Relaxed crystal structures

K2AgAuS2 (Pmma), relaxed in r2SCAN:
{"group": "Pmma", "cell": {"a": 6.378, "b": 6.353, "c": 8.029}, "sites": [["Au", "2a", 0, 0, 0], ["Ag", "2d", 0, 0.5, 0.5], ["S", "2e", 0.25, 0, 0.2112], ["S", "2f", 0.25, 0.5, 0.7169], ["K", "2e", 0.25, 0, 0.6374], ["K", "2f", 0.25, 0.5, 0.1234]]}

Cs2AgAuS2 (Pmma), relaxed in r2SCAN:
{"group": "Pmma", "cell": {"a": 6.622, "b": 7.063, "c": 8.672}, "sites": [["Au", "2a", 0, 0, 0], ["Ag", "2d", 0, 0.5, 0.5], ["S", "2e", 0.25, 0, 0.188], ["S", "2f", 0.25, 0.5, 0.6942], ["Cs", "2e", 0.25, 0, 0.6327], ["Cs", "2f", 0.25, 0.5, 0.1214]]}

CsAgAu2S2 (C2/m), relaxed in r2SCAN:
{"group": "C2/m", "cell": {"a": 10.094, "b": 6.458, "c": 5.593, "beta": 94.52}, "sites": [["Cs", "2c", 0, 0, 0.5], ["Ag", "2b", 0, 0.5, 0], ["Au", "4e", 0.25, 0.25, 0], ["S", "4i", 0.3279, 0, 0.2759]]}

Na2AgAuS2 (C2/c), relaxed in r2SCAN:
{"group": "C2/c", "cell": {"a": 9.292, "b": 12.125, "c": 7.069, "beta": 136.41}, "sites": [["Au", "4a", 0, 0, 0], ["Ag", "4c", 0.25, 0.25, 0], ["S", "8f", 0.7283, 0.1272, 0.7415], ["Na", "4e", 0, 0.5148, 0.25], ["Na", "4e", 0, 0.2237, 0.25]]}

Na2AgAuS2 (C2/c), relaxed in PBEsol:
{"group": "C2/c", "cell": {"a": 9.167, "b": 12.082, "c": 7.002, "beta": 135.94}, "sites": [["Au", "4a", 0, 0, 0], ["Ag", "4c", 0.25, 0.25, 0], ["S", "8f", 0.7302, 0.1274, 0.7415], ["Na", "4e", 0, 0.5157, 0.25], ["Na", "4e", 0, 0.2232, 0.25]]}

Li2AgAuS2 (C2/c), relaxed in PBEsol:
{"group": "C2/c", "cell": {"a": 9.01, "b": 11.353, "c": 6.453, "beta": 138.19}, "sites": [["Au", "4a", 0, 0, 0], ["Ag", "4c", 0.25, 0.25, 0], ["S", "8f", 0.7034, 0.1264, 0.7402], ["Li", "4e", 0, 0.5145, 0.25], ["Li", "4e", 0, 0.226, 0.25]]}

K2AgAuS2 (C2/c), relaxed in PBEsol:
{"group": "C2/c", "cell": {"a": 9.634, "b": 12.331, "c": 7.704, "beta": 134.24}, "sites": [["Au", "4a", 0, 0, 0], ["Ag", "4c", 0.25, 0.25, 0], ["S", "8f", 0.7596, 0.1284, 0.7463], ["K", "4e", 0, 0.5164, 0.25], ["K", "4e", 0, 0.2214, 0.25]]}

Na2AgAuS2 (C2/c), relaxed in PBEsol:
{"group": "C2/c", "cell": {"a": 9.1, "b": 9.704, "c": 7.921, "beta": 129.62}, "sites": [["Au", "4a", 0, 0, 0], ["Ag", "4c", 0.25, 0.25, 0], ["S", "8f", 0.7358, 0.134, 0.7513], ["Na", "8f", 0.661, 0.1143, 0.04]]}

KAgThS3 (Cmcm), relaxed in r2SCAN:
{"group": "Cmcm", "cell": {"a": 4.205, "b": 14.035, "c": 10.75}, "sites": [["Th", "4a", 0, 0, 0], ["K", "4c", 0, 0.7406, 0.25], ["Ag", "4c", 0, 0.4586, 0.25], ["S", "4c", 0, 0.0658, 0.25], ["S", "8f", 0, 0.372, 0.0473]]}

Na2AgAuS2 (Ibam), relaxed in PBEsol:
{"group": "Ibam", "cell": {"a": 6.67, "b": 10.721, "c": 7.924}, "sites": [["Au", "4c", 0, 0, 0], ["Ag", "4d", 0.5, 0, 0], ["Na", "8g", 0, 0.2432, 0.25], ["S", "8j", 0.2476, 0.1501, 0]]}
